Relaxed surfaces of Ti3ZnN (Cmcm)

Miller indices refer to the conventional cell with roughly a = 3.1 Å, b = 10.6 Å, c = 8.3 Å. A slab's termination, or an adsorbate's site, needn't be the most stable one. Unless it was free, the lattice is the bulk crystal's, which may come from another functional.

A (010) slab (4 N, 12 Ti and 4 Zn atoms), relaxed in r2SCAN:
20
Lattice="3.0638 0 0 0 8.2921 0 0 0 25.2457" pbc="T T F"
Zn 0 2.073 7.411
Ti 0 4.601 8.697
Ti 0 7.837 8.697
Ti 1.532 2.073 9.51
N 1.532 4.172 9.949
N 1.532 8.266 9.949
Ti 1.532 6.219 10.475
Ti 0 0.34 11.276
Ti 0 3.806 11.276
Zn 1.532 2.073 12.612
Zn 0 6.219 12.634
Ti 1.532 4.486 13.97
Ti 1.532 7.952 13.97
Ti 0 2.073 14.771
N 0 0.026 15.297
N 0 4.12 15.297
Ti 0 6.219 15.735
Ti 1.532 0.455 16.549
Ti 1.532 3.691 16.549
Zn 1.532 6.219 17.835

A (010) slab with Cl added as an adsorbate (1 Cl, 8 N, 24 Ti and 8 Zn atoms), relaxed in r2SCAN with the first 22 atoms held:
41
Lattice="6.1275 0 0 0 8.2921 0 0 0 25.2457" pbc="T T F"
Zn 0 2.073 6.161
Zn 3.064 2.073 6.161
Ti 0 4.601 7.447
Ti 3.064 4.601 7.447
Ti 0 7.837 7.447
Ti 3.064 7.837 7.447
Ti 1.532 2.073 8.26
Ti 4.596 2.073 8.26
N 1.532 4.172 8.699
N 4.596 4.172 8.699
N 1.532 8.266 8.699
N 4.596 8.266 8.699
Ti 1.532 6.219 9.225
Ti 4.596 6.219 9.225
Ti 0 0.34 10.026
Ti 3.064 0.34 10.026
Ti 0 3.806 10.026
Ti 3.064 3.806 10.026
Zn 1.532 2.073 11.362
Zn 4.596 2.073 11.362
Zn 0 6.219 11.384
Zn 3.064 6.219 11.384
Ti 1.526 4.495 12.742
Ti 4.601 4.495 12.74
Ti 1.526 7.943 12.742
Ti 4.601 7.943 12.74
Ti 3.065 2.073 13.419
Ti 0.004 2.073 13.532
N 0 0.028 14.07
N 3.066 0.049 14.055
N 0 4.118 14.07
N 3.066 4.097 14.055
Ti 0.002 6.219 14.514
Ti 3.064 6.219 14.499
Ti 1.549 0.491 15.32
Ti 4.582 0.491 15.322
Ti 1.549 3.655 15.32
Ti 4.582 3.655 15.322
Zn 1.516 6.219 16.594
Zn 4.618 6.219 16.594
Cl 3.052 2.073 16.835

A (130) slab (8 N, 24 Ti and 8 Zn atoms), relaxed in r2SCAN:
40
Lattice="7.027 0 0 0 8.2921 0 0 0 22.7557" pbc="T T F"
Zn 1.959 6.219 7.431
Ti 6.969 4.471 7.731
Ti 6.969 7.967 7.731
N 5.023 0.029 7.83
N 5.023 4.117 7.83
Ti 4.642 6.219 7.761
Ti 3.064 0.367 8.251
Zn 0.987 2.073 8.343
Ti 5.329 2.073 8.294
Ti 3.064 3.779 8.251
Zn 0.067 6.219 9.628
Ti 2.78 6.219 9.94
Ti 5.061 4.486 9.967
Ti 5.061 7.952 9.967
N 3.037 0.008 10.265
N 3.037 4.138 10.265
Ti 1.02 0.348 10.457
Ti 3.421 2.073 10.509
Ti 1.02 3.798 10.457
Zn 6.051 2.073 10.786
Zn 5.012 6.219 11.97
Ti 0.615 6.219 12.247
Ti 3.015 4.494 12.299
Ti 3.015 7.944 12.299
N 0.999 4.154 12.491
N 0.999 8.284 12.491
Ti 6.002 0.34 12.789
Ti 1.256 2.073 12.815
Ti 6.002 3.806 12.789
Zn 3.969 2.073 13.128
Zn 3.049 6.219 14.412
Ti 0.972 4.513 14.505
Ti 5.734 6.219 14.462
Ti 0.972 7.925 14.505
N 6.04 4.175 14.925
N 6.04 8.263 14.925
Ti 4.094 0.325 15.024
Ti 6.42 2.073 14.995
Ti 4.094 3.821 15.024
Zn 2.076 2.073 15.325

A (130) slab with Cl added as an adsorbate (1 Cl, 8 N, 24 Ti and 8 Zn atoms), relaxed in r2SCAN with the first 20 atoms held:
41
Lattice="7.027 0 0 0 8.2921 0 0 0 22.7557" pbc="T T F"
Zn 1.959 6.219 6.181
Ti 6.969 4.471 6.481
Ti 4.642 6.219 6.511
Ti 6.969 7.967 6.481
N 5.023 0.029 6.58
N 5.023 4.117 6.58
Ti 3.064 0.367 7.001
Ti 5.329 2.073 7.044
Ti 3.064 3.779 7.001
Zn 0.987 2.073 7.093
Zn 0.067 6.219 8.378
Ti 5.061 4.486 8.717
Ti 2.78 6.219 8.69
Ti 5.061 7.952 8.717
N 3.037 0.008 9.015
N 3.037 4.138 9.015
Ti 1.02 0.348 9.207
Ti 1.02 3.798 9.207
Ti 3.421 2.073 9.259
Zn 6.051 2.073 9.536
Zn 5.009 6.219 10.721
Ti 0.626 6.219 10.995
Ti 3.023 4.494 11.053
Ti 3.023 7.944 11.053
N 0.998 4.157 11.242
N 0.998 8.281 11.242
Ti 5.996 0.332 11.526
Ti 1.246 2.073 11.501
Ti 5.995 3.814 11.526
Zn 3.958 2.073 11.909
Ti 0.986 4.501 13.248
Zn 3.072 6.219 13.195
Ti 5.721 6.219 13.214
Ti 0.986 7.937 13.248
N 6.07 4.196 13.628
N 6.07 8.242 13.628
Ti 6.415 2.073 13.767
Ti 4.134 0.368 13.872
Ti 4.134 3.778 13.872
Zn 2.005 2.073 13.958
Cl 4.815 2.073 15.672

A (130) slab with Cl added as an adsorbate (1 Cl, 8 N, 24 Ti and 8 Zn atoms), relaxed in r2SCAN with the first 20 atoms held:
41
Lattice="7.027 0 0 0 8.2921 0 0 0 22.7557" pbc="T T F"
Zn 1.959 6.219 6.181
Ti 6.969 4.471 6.481
Ti 4.642 6.219 6.511
Ti 6.969 7.967 6.481
N 5.023 0.029 6.58
N 5.023 4.117 6.58
Ti 3.064 0.367 7.001
Ti 5.329 2.073 7.044
Ti 3.064 3.779 7.001
Zn 0.987 2.073 7.093
Zn 0.067 6.219 8.378
Ti 5.061 4.486 8.717
Ti 2.78 6.219 8.69
Ti 5.061 7.952 8.717
N 3.037 0.008 9.015
N 3.037 4.138 9.015
Ti 1.02 0.348 9.207
Ti 1.02 3.798 9.207
Ti 3.421 2.073 9.259
Zn 6.051 2.073 9.536
Zn 5.006 6.219 10.787
Ti 3.013 4.472 11.043
Ti 0.629 6.219 11.011
Ti 3.013 7.966 11.043
N 1 4.155 11.255
N 1 8.283 11.255
Ti 6.011 0.338 11.525
Ti 1.264 2.073 11.548
Ti 6.011 3.808 11.525
Zn 3.976 2.073 11.86
Zn 3.16 6.219 13.057
Ti 0.975 4.529 13.282
Ti 5.809 6.219 13.341
Ti 0.975 7.909 13.282
N 6.018 0.045 13.627
N 6.018 4.101 13.627
Ti 6.438 2.073 13.73
Ti 4.095 0.331 13.756
Ti 4.095 3.815 13.756
Zn 2.091 2.073 14.05
Cl 0.562 6.219 15.124

A (010) slab with H added as an adsorbate (1 H, 8 N, 24 Ti and 8 Zn atoms), relaxed in r2SCAN with the first 22 atoms held:
41
Lattice="6.1275 0 0 0 8.2921 0 0 0 25.2457" pbc="T T F"
Zn 0 2.073 6.161
Zn 3.064 2.073 6.161
Ti 0 4.601 7.447
Ti 3.064 4.601 7.447
Ti 0 7.837 7.447
Ti 3.064 7.837 7.447
Ti 1.532 2.073 8.26
Ti 4.596 2.073 8.26
N 1.532 4.172 8.699
N 4.596 4.172 8.699
N 1.532 8.266 8.699
N 4.596 8.266 8.699
Ti 1.532 6.219 9.225
Ti 4.596 6.219 9.225
Ti 0 0.34 10.026
Ti 3.064 0.34 10.026
Ti 0 3.806 10.026
Ti 3.064 3.806 10.026
Zn 1.532 2.073 11.362
Zn 4.596 2.073 11.362
Zn 0 6.219 11.384
Zn 3.064 6.219 11.384
Ti 1.534 4.486 12.718
Ti 4.593 4.486 12.718
Ti 1.534 7.952 12.718
Ti 4.593 7.952 12.718
Ti 0 2.073 13.511
Ti 3.064 2.073 13.517
N 0 0.022 14.031
N 3.064 0.027 14.05
N 0 4.124 14.031
N 3.064 4.119 14.05
Ti 0 6.219 14.493
Ti 3.064 6.219 14.497
Ti 1.528 0.456 15.296
Ti 4.599 0.456 15.296
Ti 1.528 3.69 15.296
Ti 4.599 3.69 15.296
H 0 2.073 15.688
Zn 1.533 6.219 16.594
Zn 4.595 6.219 16.594

A (010) slab with H added as an adsorbate (1 H, 8 N, 24 Ti and 8 Zn atoms), relaxed in r2SCAN with the first 22 atoms held:
41
Lattice="6.1275 0 0 0 8.2921 0 0 0 25.2457" pbc="T T F"
Zn 0 2.073 6.161
Zn 3.064 2.073 6.161
Ti 0 4.601 7.447
Ti 3.064 4.601 7.447
Ti 0 7.837 7.447
Ti 3.064 7.837 7.447
Ti 1.532 2.073 8.26
Ti 4.596 2.073 8.26
N 1.532 4.172 8.699
N 4.596 4.172 8.699
N 1.532 8.266 8.699
N 4.596 8.266 8.699
Ti 1.532 6.219 9.225
Ti 4.596 6.219 9.225
Ti 0 0.34 10.026
Ti 3.064 0.34 10.026
Ti 0 3.806 10.026
Ti 3.064 3.806 10.026
Zn 1.532 2.073 11.362
Zn 4.596 2.073 11.362
Zn 0 6.219 11.384
Zn 3.064 6.219 11.384
Ti 1.532 4.492 12.744
Ti 4.596 4.485 12.71
Ti 1.532 7.946 12.744
Ti 4.596 7.953 12.71
Ti 3.078 2.073 13.494
Ti 6.113 2.073 13.494
N 0.011 0.033 14.054
N 3.053 0.033 14.054
N 0.011 4.113 14.054
N 3.053 4.113 14.054
Ti 3.1 6.219 14.493
Ti 6.091 6.219 14.493
Ti 4.596 0.44 15.288
Ti 1.532 0.573 15.338
Ti 1.532 3.573 15.338
Ti 4.596 3.706 15.288
H 1.532 2.073 16.544
Zn 1.532 6.219 16.562
Zn 4.596 6.219 16.61

A (010) slab with N added as an adsorbate (9 N, 24 Ti and 8 Zn atoms), relaxed in r2SCAN with the first 22 atoms held:
41
Lattice="6.1275 0 0 0 8.2921 0 0 0 25.2457" pbc="T T F"
Zn 0 2.073 6.161
Zn 3.064 2.073 6.161
Ti 0 4.601 7.447
Ti 3.064 4.601 7.447
Ti 0 7.837 7.447
Ti 3.064 7.837 7.447
Ti 1.532 2.073 8.26
Ti 4.596 2.073 8.26
N 1.532 4.172 8.699
N 4.596 4.172 8.699
N 1.532 8.266 8.699
N 4.596 8.266 8.699
Ti 1.532 6.219 9.225
Ti 4.596 6.219 9.225
Ti 0 0.34 10.026
Ti 3.064 0.34 10.026
Ti 0 3.806 10.026
Ti 3.064 3.806 10.026
Zn 1.532 2.073 11.362
Zn 4.596 2.073 11.362
Zn 0 6.219 11.384
Zn 3.064 6.219 11.384
Ti 1.548 4.49 12.725
Ti 4.58 4.49 12.725
Ti 1.548 7.948 12.725
Ti 4.58 7.948 12.725
Ti 0 2.073 13.471
Ti 3.064 2.073 13.529
N 0 4.16 14.003
N 0 8.278 14.003
N 3.064 0.041 14.089
N 3.064 4.105 14.089
Ti 0 6.219 14.494
Ti 3.064 6.219 14.504
Ti 1.445 0.58 15.314
Ti 4.682 0.58 15.314
Ti 1.445 3.566 15.314
Ti 4.682 3.566 15.314
N 0 2.073 15.735
Zn 1.557 6.219 16.578
Zn 4.57 6.219 16.578

A (130) slab with H added as an adsorbate (1 H, 8 N, 24 Ti and 8 Zn atoms), relaxed in r2SCAN with the first 20 atoms held:
41
Lattice="7.027 0 0 0 8.2921 0 0 0 22.7557" pbc="T T F"
Zn 1.959 6.219 6.181
Ti 6.969 4.471 6.481
Ti 4.642 6.219 6.511
Ti 6.969 7.967 6.481
N 5.023 0.029 6.58
N 5.023 4.117 6.58
Ti 3.064 0.367 7.001
Ti 5.329 2.073 7.044
Ti 3.064 3.779 7.001
Zn 0.987 2.073 7.093
Zn 0.067 6.219 8.378
Ti 5.061 4.486 8.717
Ti 2.78 6.219 8.69
Ti 5.061 7.952 8.717
N 3.037 0.008 9.015
N 3.037 4.138 9.015
Ti 1.02 0.348 9.207
Ti 1.02 3.798 9.207
Ti 3.421 2.073 9.259
Zn 6.051 2.073 9.536
Zn 5.007 6.219 10.762
Ti 3.013 4.488 11.045
Ti 0.617 6.219 10.979
Ti 3.013 7.95 11.045
N 1.002 4.158 11.252
N 1.002 8.28 11.252
Ti 6.015 0.339 11.54
Ti 6.015 3.807 11.54
Ti 1.268 2.073 11.561
Zn 3.975 2.073 11.865
Zn 3.12 6.219 13.129
Ti 0.971 4.562 13.268
Ti 5.801 6.219 13.269
Ti 0.972 7.876 13.268
N 6.028 0.016 13.663
Ti 6.44 2.073 13.747
N 6.028 4.13 13.663
Ti 4.089 0.319 13.754
Ti 4.089 3.827 13.754
Zn 2.091 2.073 14.06
H 0.481 6.219 14.184
